Relaxed structures: amorphous Si61K30Al9 oxide

A learned potential made each cell by melting and quenching, and DFT then relaxed it at 0 K.

A cell of the glass, with its volume free (Al4K12O60Si24), relaxed in r2SCAN+rVV10:
100
Lattice="11.8385 0 0 0 11.8385 0 0 0 11.8385" pbc="T T T"
K 3.879 10.146 0.087
O 7.156 10.601 0.12
Si 10.05 0.382 0.34
Si 4.091 6.399 0.531
Si 8.272 7.349 0.486
O 2.821 7.41 0.64
O 3.67 4.836 0.785
O 0.212 8.018 0.927
O 7.96 5.97 1.248
O 9.565 10.893 1.238
O 10.088 1.655 1.356
O 4.347 2.078 1.419
Si 8.067 10.253 1.376
O 8.155 8.615 1.538
O 5.242 6.821 1.587
Si 1.641 7.848 1.683
Si 4.283 3.703 1.808
O 5.819 4.099 2.106
K 10.661 5.388 2.064
Al 6.489 5.713 2.118
O 1.973 9.266 2.358
Si 3.796 0.998 2.542
O 2.178 1.26 2.451
O 3.965 11.226 2.484
O 7.409 10.837 2.737
O 1.547 6.679 2.802
Si 10.168 1.821 2.986
K 11.205 9.864 3.047
O 3.266 3.783 3.071
K 5.901 8.853 3.318
O 11.492 0.948 3.479
O 10.157 3.314 3.478
Al 2.812 10.274 3.503
O 8.836 1.068 3.596
Si 1.248 1.001 3.772
O 6.941 6.053 3.75
O 4.565 1.414 3.93
K 7.562 3.328 4.105
Si 8.102 11.524 4.081
O 1.671 11.368 4.298
Si 1.032 6.455 4.354
Si 2.492 3.68 4.484
O 11.328 6.715 4.508
O 1.428 4.878 4.636
O 4.521 6.728 4.636
O 3.669 9.229 4.593
O 1.618 2.311 4.678
O 9.104 10.534 4.772
O 6.762 0.193 4.902
Si 6.032 6.245 5.049
Si 5.388 0.95 5.262
O 1.997 7.335 5.353
Si 3.539 7.834 5.402
K 9.355 8.116 5.609
O 3.576 3.759 5.659
K 11.191 3.818 5.839
O 6.003 4.845 5.861
O 5.788 2.343 6.013
O 6.729 7.368 5.959
O 4.423 0.084 6.212
Si 4.989 3.713 6.414
K 10.927 11.377 6.603
O 4.092 7.926 6.916
O 11.815 1.904 7.315
Al 5.808 7.936 7.322
O 2.173 0.387 7.608
O 6.386 9.528 7.629
Si 3.773 0.22 7.706
O 10.385 8.883 7.814
O 4.732 3.938 7.973
Si 1.236 1.655 8.207
O 2.272 2.941 8.386
O 4.432 1.465 8.489
O 4.207 10.74 8.542
O 6.226 6.958 8.722
K 2.068 8.864 8.798
Si 3.83 2.942 8.943
Si 5.726 10.238 8.892
K 8.946 6.892 8.982
Si 10.563 9.469 9.274
O 11.458 10.847 9.269
O 6.673 11.394 9.476
O 0.916 1.23 9.767
O 5.389 9.067 10.037
O 9.135 9.745 10.017
Si 5.881 7.509 10.187
O 11.442 8.375 10.176
Si 0.622 11.57 10.386
O 4.024 3.205 10.464
Al 8.052 11.014 10.479
O 1.884 10.689 10.667
O 4.691 6.653 10.879
O 8.967 0.591 11.004
K 6.092 1.777 11.023
K 1.475 3.677 11.1
O 7.24 7.489 11.078
O 0.094 5.869 11.191
Si 11.378 7.315 11.412
O 11.549 0.047 11.724
O 9.759 7.263 11.755

A cell of the glass, with its volume free (Al4K12O62Si25), relaxed in r2SCAN+rVV10:
103
Lattice="11.7006 0 0 0 11.7006 0 0 0 11.7006" pbc="T T T"
O 8.966 6.503 0.111
O 4.247 3.919 0.151
O 2.368 5.775 0.382
Si 8.754 10.486 0.377
Si 0.808 5.342 0.485
O 10.414 10.747 0.47
O 2.853 1.775 0.932
O 8.429 8.987 0.918
O 0.64 3.763 0.974
O 1.24 11.29 0.99
K 5.4 11.18 1.071
Si 8.588 7.422 1.322
O 0.248 8.755 1.331
Si 3.955 2.902 1.372
Si 11.645 10.365 1.423
O 8.137 11.515 1.474
O 5.353 2.158 1.662
O 0.16 6.172 1.689
O 5.045 8.699 1.669
O 7.97 3.787 1.782
Si 2.083 0.68 1.944
O 10.26 2.524 1.913
O 7.208 6.96 2.07
Si 0.089 3.001 2.327
Si 11.38 7.562 2.319
Al 6.56 3.014 2.508
O 9.774 7.506 2.513
Si 5.766 7.606 2.522
O 0.925 1.646 2.592
O 3.555 3.831 2.69
Si 8.967 2.973 2.774
O 4.773 6.288 2.798
O 3.059 0.044 2.974
K 2.823 9.137 3.037
O 11.418 10.539 3.014
Al 8.145 0.112 3.172
O 7.749 1.872 3.237
Si 4.562 4.871 3.534
O 0.057 3.855 3.66
O 5.946 4.064 3.725
O 0.428 7.761 3.756
O 9.659 0.464 3.996
O 6.173 8.162 4.039
O 7.03 10.777 3.979
O 9.357 3.701 4.146
Si 10.74 11.06 4.385
K 8.182 6.365 4.698
Si 6.439 9.55 4.846
O 10.866 5.821 4.93
K 2.308 2.074 4.957
Si 10.705 4.183 5.042
O 3.982 5.102 5.023
Si 0.331 6.902 5.142
O 9.95 9.874 5.168
O 1.751 6.216 5.449
O 0.265 11.534 5.361
O 5.069 9.952 5.576
O 2.197 9.659 5.698
O 0.164 3.421 5.998
O 7.563 9.108 5.984
K 7.609 2.04 6.113
Si 3.218 6.043 6.098
O 9.588 4.294 6.419
O 11.63 7.855 6.358
Al 3.755 9.191 6.369
Si 8.89 9.98 6.431
Si 1.218 10.722 6.398
O 3.851 7.469 6.451
O 8.517 11.404 6.985
O 2.149 0.192 7.09
O 4.813 0.745 7.481
O 3.277 5.187 7.475
Si 0.388 3.725 7.572
O 9.607 9.022 7.591
O 0.366 10.055 7.63
Si 11.194 8.664 7.671
O 1.82 2.987 7.933
Si 9.434 4.111 8.028
O 0.545 5.276 7.962
O 3.737 9.982 7.994
Si 3.484 11.578 7.961
O 10.821 3.145 8.449
O 8.139 3.346 8.484
Si 3.032 3.96 8.472
O 4.405 3.105 8.613
K 6.557 10.55 8.626
O 9.658 5.516 8.851
Si 4.85 1.57 8.969
O 11.484 7.804 9.001
Al 11.291 6.063 9.204
K 8.875 0.985 9.264
O 3.458 0.66 9.425
K 2.759 7.86 9.472
O 6.121 1.387 9.835
K 8.535 7.972 9.824
O 2.57 4.372 9.959
K 6.461 4.297 10.196
O 4.504 6.157 10.394
K 1.223 1.768 10.453
O 8.24 10.612 10.594
O 0.058 5.532 10.792
Si 3.513 5.17 11.08
K 9.508 4.148 11.349

A cell of the glass, with its volume free (Al4K12O62Si25), relaxed in r2SCAN+rVV10:
103
Lattice="12.132 0 0 0 12.132 0 0 0 12.132" pbc="T T T"
K 5.149 8.134 0.274
Si 11.451 9.763 0.311
O 0.628 10.591 0.428
O 1.039 3.479 0.771
Si 4.926 4.001 0.834
O 6.365 3.514 1.211
O 4.528 5.538 1.346
O 3.636 3.076 1.403
Si 9.402 10.434 1.355
O 7.988 9.773 1.662
O 10.715 9.504 1.828
O 9.455 11.945 1.923
Si 2.18 3.518 1.958
K 7.29 6.17 2.078
K 7.027 1.256 2.162
K 10.468 3.331 2.259
K 11.744 6.894 2.261
O 2.244 5.021 2.572
Si 3.652 5.872 2.674
O 11.878 0.911 2.931
O 9.602 5.666 2.903
O 3.248 7.401 2.855
O 5.806 8.472 2.89
Al 7.06 9.617 3.142
O 1.696 2.58 3.18
K 0.803 9.828 3.183
Al 10.278 0.312 3.375
O 2.296 0.044 3.485
O 6.342 11.188 3.547
Si 1.114 1.164 3.725
Al 4.365 8.373 3.838
O 4.617 5.321 3.866
O 9.166 1.469 4.048
O 3.483 9.863 3.995
Si 9.974 5.465 4.444
O 10.623 11.124 4.41
O 8.018 9.229 4.579
Si 3.116 11.268 4.62
O 10.775 4.128 4.723
O 10.924 6.811 4.854
O 7.634 3.418 5.007
Si 6.027 11.789 5.003
O 6.797 1.059 5.163
Si 8.191 1.911 5.244
O 4.421 12.045 5.196
O 0.865 1.219 5.341
O 4.668 7.498 5.346
Si 4.762 5.883 5.4
O 8.699 5.724 5.499
K 0.924 4.021 5.645
O 1.951 11.025 5.747
O 11.45 9.153 5.823
Si 10.695 10.586 5.896
Si 7.62 4.672 6.048
O 6.176 5.41 6.067
Si 7.828 9.747 6.068
O 3.58 5.234 6.248
Si 11.152 7.616 6.213
O 6.572 10.783 6.181
Si 0.994 0.007 6.464
O 9.225 10.466 6.615
O 8.856 1.75 6.723
O 11.649 11.545 6.808
O 0.304 7.012 6.98
O 7.518 8.607 7.215
O 9.943 7.596 7.29
O 2.784 2.799 7.513
O 7.928 4.056 7.533
Al 3.161 4.476 7.728
O 1.711 0.444 7.81
Si 8.501 2.605 8.095
Si 8.631 7.879 8.143
O 0.29 2.524 8.237
O 11.338 4.969 8.317
O 1.77 5.332 8.277
Si 0.4 6.094 8.308
K 5.151 7.31 8.284
Si 1.824 1.932 8.506
O 9.904 2.884 8.932
Si 11.392 3.492 8.998
O 4.307 4.664 8.995
O 8.014 6.613 8.99
O 7.523 1.88 9.095
K 4.921 2.003 9.3
K 9.149 11.568 9.373
O 0.174 7.02 9.624
O 8.939 8.71 9.561
O 2.319 1.824 9.99
K 7.294 4.373 10.505
Si 3.841 5.189 10.476
Si 8.539 7.32 10.47
O 11.931 3.616 10.553
O 4.128 6.719 10.628
O 9.952 6.557 10.839
O 2.302 4.747 10.941
Si 11.52 6.907 11.024
O 4.767 4.11 11.353
Si 0.871 4.376 11.513
O 7.48 7.233 11.601
O 11.673 8.273 11.839
O 9.997 10.45 11.908
O 0.071 5.745 11.965
K 1.579 0.707 12.099

A cell of the glass, with its volume free (Al4K12O62Si25), relaxed in r2SCAN+rVV10:
103
Lattice="11.9566 0 0 0 11.9566 0 0 0 11.9566" pbc="T T T"
Si 6.584 5.079 0.045
K 4.974 0.178 0.227
Si 3.767 6 0.195
O 5.907 8.634 0.424
O 7.143 3.71 0.598
O 2.487 5.066 0.575
Al 8.182 11.271 0.74
O 9.925 11.428 0.731
O 0.694 11.688 0.777
O 11.794 4.63 0.942
O 7.547 0.902 1.013
K 9.387 5.885 1.132
Si 1.597 1.041 1.184
O 6.78 6.256 1.202
O 11.53 9.385 1.175
O 9.714 2.92 1.286
O 0.42 2.172 1.429
Si 11.31 10.974 1.371
Al 7.982 2.491 1.523
Si 1.178 5.462 1.455
O 4.277 6.845 1.512
O 0.983 7.045 1.456
Si 5.779 7.505 1.557
Si 11.215 3.232 1.701
O 7.694 10.197 2.061
O 2.667 0.887 2.33
Al 0.035 8.217 2.354
K 3.896 3.236 2.949
O 1.493 4.863 2.938
O 10.647 7.223 2.866
O 6.089 8.18 2.982
O 11.257 11.336 3.012
O 7.485 2.589 3.22
O 11.184 3.614 3.301
Si 7.003 9.547 3.368
K 8.736 0.188 3.677
O 0.449 9.113 3.821
Si 0.408 4.439 4.059
O 8.265 8.842 4.192
O 9.115 5.637 4.251
Si 10.425 6.577 4.299
Si 11.67 10.451 4.321
O 6.215 10.558 4.287
K 3.649 11.522 4.382
Si 7.162 2.67 4.804
O 11.741 5.744 4.782
O 5.562 2.326 5.091
O 3.307 4.746 5.127
O 0.963 3.471 5.196
K 4.993 6.586 5.187
O 10.256 10.246 5.176
O 7.165 4.249 5.272
O 0.603 11.322 5.35
Si 9.289 8.963 5.405
O 10.26 7.666 5.501
O 8.069 1.73 5.709
Si 8.379 5.237 5.683
O 3.129 2.191 5.813
K 10.542 2.466 5.932
Si 2.432 3.69 5.881
O 7.565 6.604 6.117
Si 4.642 2.164 6.417
K 7.047 11.354 6.682
O 9.395 4.718 6.764
O 8.478 8.999 6.828
Si 1.026 11.75 6.86
O 4.913 0.764 7.128
O 0.762 1.407 7.096
O 2.521 11.243 7.05
Si 7.558 7.7 7.291
O 6.009 8.164 7.361
O 2.16 4.011 7.475
O 4.715 3.324 7.603
K 11.387 6.29 7.595
O 11.954 11.403 8.136
Al 3.86 11.682 8.066
O 4.914 10.354 8.282
K 8.171 3.025 8.374
Si 11.828 1.104 8.505
Si 3.456 3.958 8.467
O 10.471 1.872 8.59
O 8.148 7.09 8.64
O 3.699 8.019 8.621
Si 5.102 8.812 8.569
O 3.847 5.438 8.944
O 1.416 6.634 9.232
Si 2.974 6.768 9.398
O 3.358 0.433 9.575
O 3.032 3.046 9.744
O 0.861 1.51 9.752
O 6.026 8.657 9.873
K 11.841 4.19 10.104
Si 2.426 1.586 10.183
Si 8.522 6.683 10.175
O 10.018 6.207 10.328
O 7.41 5.548 10.674
K 11.902 8.233 10.753
O 3.393 7.018 10.978
O 8.213 8.007 11.118
Si 6.924 9.015 11.162
O 7.375 10.542 11.295
O 4.979 4.995 11.734
O 2.452 1.507 11.796
